Relaxed point defects in Re25Co3B12 (Pm)

Each is one defect in a periodic cell, named by the atoms that it adds and removes. Nearby atoms may have rearranged, and its site needn't be the most stable one. Unless it was free, the lattice is the bulk crystal's, which may come from another functional.

Cu in place of one Re atom (B24Co6CuRe49), relaxed in r2SCAN:
80
Lattice="-4.9101 -7.3899 -0.0054 -4.913 7.3919 -0.0056 4.9228 7.3901 -12.7965" pbc="T T T"
Re -0.013 7.389 -12.798
Re -0.002 -0.002 -12.73
Re -2.402 7.392 -11.622
Re 2.407 7.391 -11.612
Re 0.994 2.315 -11.381
Re 0.991 5.035 -11.382
Re -3.918 5.077 -11.389
Re 0.991 9.745 -11.382
B -1.014 5.768 -10.957
B -1.015 9.014 -10.958
B -0.964 1.503 -10.921
B -0.967 13.279 -10.923
Re -1.455 3.661 -10.584
Re -1.455 11.12 -10.584
Cu -4.614 7.391 -10.033
Re 0.167 7.392 -10.029
B -3.41 3.728 -9.677
B 1.502 3.666 -9.672
Re -2.499 1.367 -9.248
Re -2.412 6.007 -9.232
Re 2.411 6.026 -9.242
Re -2.413 8.774 -9.233
Re -0.008 2.315 -8.67
Re -4.923 5.076 -8.675
Re -0.012 4.99 -8.645
Re -0.012 9.792 -8.646
B -0.969 0.001 -8.268
B -1.015 7.39 -8.164
Co -2.288 3.676 -7.889
Co -2.289 11.106 -7.892
Re -3.924 0.001 -7.319
Re -3.92 7.392 -7.333
B -3.415 2.155 -6.989
B -3.41 5.238 -7.014
B 1.496 5.236 -6.985
B -3.411 9.546 -7.013
Re -1.459 -1.361 -6.554
Re -1.459 1.362 -6.552
Re -1.462 6.011 -6.531
Re -1.463 8.772 -6.53
Re -4.928 3.715 -6.324
Re -0.016 3.678 -6.318
Re -2.475 -3.696 -5.188
Re -2.477 3.694 -5.188
Re -3.919 -1.368 -4.964
Re -3.919 1.37 -4.965
Re -3.922 6.021 -4.972
Re -3.922 8.762 -4.974
B -5.865 2.162 -4.504
B -0.967 2.151 -4.52
B -5.877 5.241 -4.526
B -0.952 5.23 -4.499
Re -6.384 0.002 -4.191
Re -1.467 0.001 -4.171
Co -4.742 3.71 -3.63
Co 0.17 3.685 -3.627
B -3.418 0.001 -3.273
B -3.427 7.392 -3.283
Re -7.392 2.351 -2.858
Re -2.477 5.04 -2.852
Re -2.477 -2.338 -2.849
Re -2.482 2.337 -2.85
Re -4.937 -1.358 -2.299
Re -4.935 1.36 -2.302
Re -0.017 1.352 -2.274
Re -4.935 6.04 -2.278
B -5.872 -3.717 -1.866
B -5.875 3.719 -1.865
Co -7.223 0.005 -1.519
Co -2.292 0.003 -1.487
Re -3.926 -3.71 -0.959
Re -3.928 3.716 -0.958
B -3.428 -1.557 -0.621
B -8.325 -1.527 -0.612
B -8.326 1.531 -0.611
B -3.428 1.559 -0.621
Re -6.378 -2.335 -0.181
Re -6.378 2.334 -0.182
Re -6.385 5.067 -0.151
Re -1.472 2.322 -0.146

Cu in place of one Co atom (B24Co5CuRe50, net moment 1.3 μB), relaxed in r2SCAN:
80
Lattice="-4.9101 -7.3899 -0.0054 -4.913 7.3919 -0.0056 4.9228 7.3901 -12.7965" pbc="T T T"
Re -4.898 7.387 -12.796
Re 0.012 7.391 -12.79
Re -2.458 7.39 -11.625
Re 2.453 7.392 -11.621
Re 1.003 2.335 -11.388
Re -3.913 5.054 -11.399
Re 1.001 5.055 -11.389
Re 0.999 9.727 -11.392
B -1 1.585 -10.957
B -1.001 5.807 -10.957
B -1.006 8.977 -10.954
B -1.007 13.197 -10.954
Re -1.45 3.695 -10.583
Re -1.46 11.087 -10.587
Re -4.694 7.394 -10.041
Re 0.218 7.391 -10.036
B -3.408 3.697 -9.69
B 1.485 3.696 -9.682
Re -2.47 1.369 -9.241
Re -2.473 6.024 -9.241
Re 2.442 6.022 -9.232
Re -2.47 8.76 -9.239
Re -4.878 5.028 -8.651
Re -0.004 2.369 -8.643
Re -0.008 5.024 -8.644
Re 0.034 9.755 -8.645
B -1.002 -0.004 -8.193
B -1.004 7.395 -8.193
Co -2.3 3.697 -7.893
Cu -2.215 11.086 -7.886
Re -3.909 0 -7.317
Re -3.911 7.393 -7.317
B -3.414 2.157 -6.982
B -3.417 5.237 -6.981
B 1.479 5.237 -6.976
B -3.432 9.546 -6.981
Re -1.467 -1.363 -6.537
Re -1.461 1.373 -6.538
Re -1.462 6.017 -6.539
Re -1.469 8.755 -6.536
Re -4.909 3.696 -6.299
Re -0.032 3.696 -6.304
Re -2.484 -3.696 -5.184
Re -2.49 3.694 -5.176
Re -3.922 -1.367 -4.96
Re -3.921 1.369 -4.962
Re -3.922 6.023 -4.961
Re -3.924 8.759 -4.961
B -5.872 2.16 -4.515
B -0.961 2.157 -4.502
B -5.87 5.233 -4.515
B -0.959 5.234 -4.502
Re -6.385 0.002 -4.183
Re -1.473 0.002 -4.176
Co -4.739 3.697 -3.629
Co 0.173 3.695 -3.624
B -3.424 -0.001 -3.274
B -3.424 7.394 -3.275
Re -2.479 -2.343 -2.853
Re -7.394 2.346 -2.859
Re -2.483 2.343 -2.851
Re -2.481 5.047 -2.85
Re -4.938 -1.357 -2.297
Re -4.934 1.359 -2.303
Re -0.022 1.359 -2.294
Re -4.939 6.034 -2.3
B -5.869 -3.695 -1.869
B -5.872 3.698 -1.871
Co -7.209 0.007 -1.503
Co -2.296 0.001 -1.498
Re -3.926 -3.693 -0.96
Re -3.93 3.698 -0.959
B -3.418 -1.547 -0.629
B -3.419 1.549 -0.634
B -8.331 1.551 -0.635
B -3.417 5.844 -0.633
Re -6.378 -2.333 -0.168
Re -6.378 2.331 -0.172
Re -1.466 2.329 -0.164
Re -6.379 5.058 -0.17

Cu in place of one B atom (B23Co6CuRe50, net moment 0.2 μB), relaxed in r2SCAN:
80
Lattice="-4.9101 -7.3899 -0.0054 -4.913 7.3919 -0.0056 4.9228 7.3901 -12.7965" pbc="T T T"
Re -2.444 7.379 -11.625
Re 2.467 7.403 -11.619
Re 0.998 2.29 -11.486
Re 0.993 5.099 -11.487
Re -3.901 5.058 -11.414
Re 1.012 9.725 -11.406
B -1.016 8.966 -10.958
B -1.017 13.208 -10.957
B -0.993 1.595 -10.94
B -0.995 5.797 -10.939
Re -1.321 11.086 -10.665
Re -1.444 3.695 -10.557
Re -4.699 7.393 -10.045
Re 0.209 7.394 -10.039
B -3.421 3.699 -9.689
Cu 1.545 3.695 -9.556
Re -2.498 1.376 -9.246
Re -2.503 6.015 -9.245
Re 2.442 6.037 -9.212
Re -2.467 8.744 -9.218
Re -0.099 2.299 -8.585
Re -4.914 5.019 -8.647
Re -0.102 5.092 -8.587
Re 0.001 9.766 -8.641
B -1.013 0.026 -8.192
B -1.015 7.364 -8.191
Co -2.316 3.697 -7.903
Co -2.105 11.087 -7.684
Re -3.925 0.012 -7.306
Re -3.926 7.381 -7.307
B -3.439 2.173 -6.973
B -3.442 5.22 -6.974
B 1.498 5.229 -7.032
B -3.414 9.552 -7.036
Re -1.456 -1.361 -6.545
Re -1.493 1.374 -6.507
Re -1.494 6.016 -6.509
Re -1.458 8.753 -6.544
Re -4.93 3.697 -6.262
Re -0.017 3.695 -6.311
Re -2.492 -3.697 -5.166
Re -2.467 3.694 -5.173
Re -3.924 -1.371 -4.975
Re -3.925 1.369 -4.952
Re -3.925 6.022 -4.952
Re -3.925 8.763 -4.976
B -5.875 2.161 -4.511
B -0.955 2.158 -4.499
B -5.875 5.232 -4.511
B -0.954 5.232 -4.5
Re -6.388 0.007 -4.179
Re -1.476 -0.004 -4.173
Co -4.732 3.697 -3.623
Co 0.179 3.695 -3.628
B -3.422 -0.015 -3.28
B -3.424 7.406 -3.28
Re -2.477 -2.339 -2.853
Re -7.392 2.34 -2.859
Re -2.482 2.344 -2.848
Re -2.481 5.049 -2.847
Re -4.947 -1.359 -2.312
Re -4.929 1.352 -2.307
Re -0.032 1.358 -2.309
Re -4.935 6.039 -2.306
B -5.881 -3.693 -1.873
B -5.875 3.697 -1.877
Co -7.195 -0.003 -1.506
Co -2.285 0.013 -1.501
Re -3.934 -3.693 -0.994
Re -3.921 3.698 -0.978
B -3.408 -1.543 -0.669
B -8.321 1.547 -0.675
B -3.411 1.547 -0.636
B -3.41 5.848 -0.637
Re -6.368 -2.334 -0.163
Re -6.363 2.323 -0.188
Re -1.457 2.333 -0.159
Re -6.365 5.069 -0.187
Re -9.813 0 -0.015
Re -4.901 -0.001 -0.009
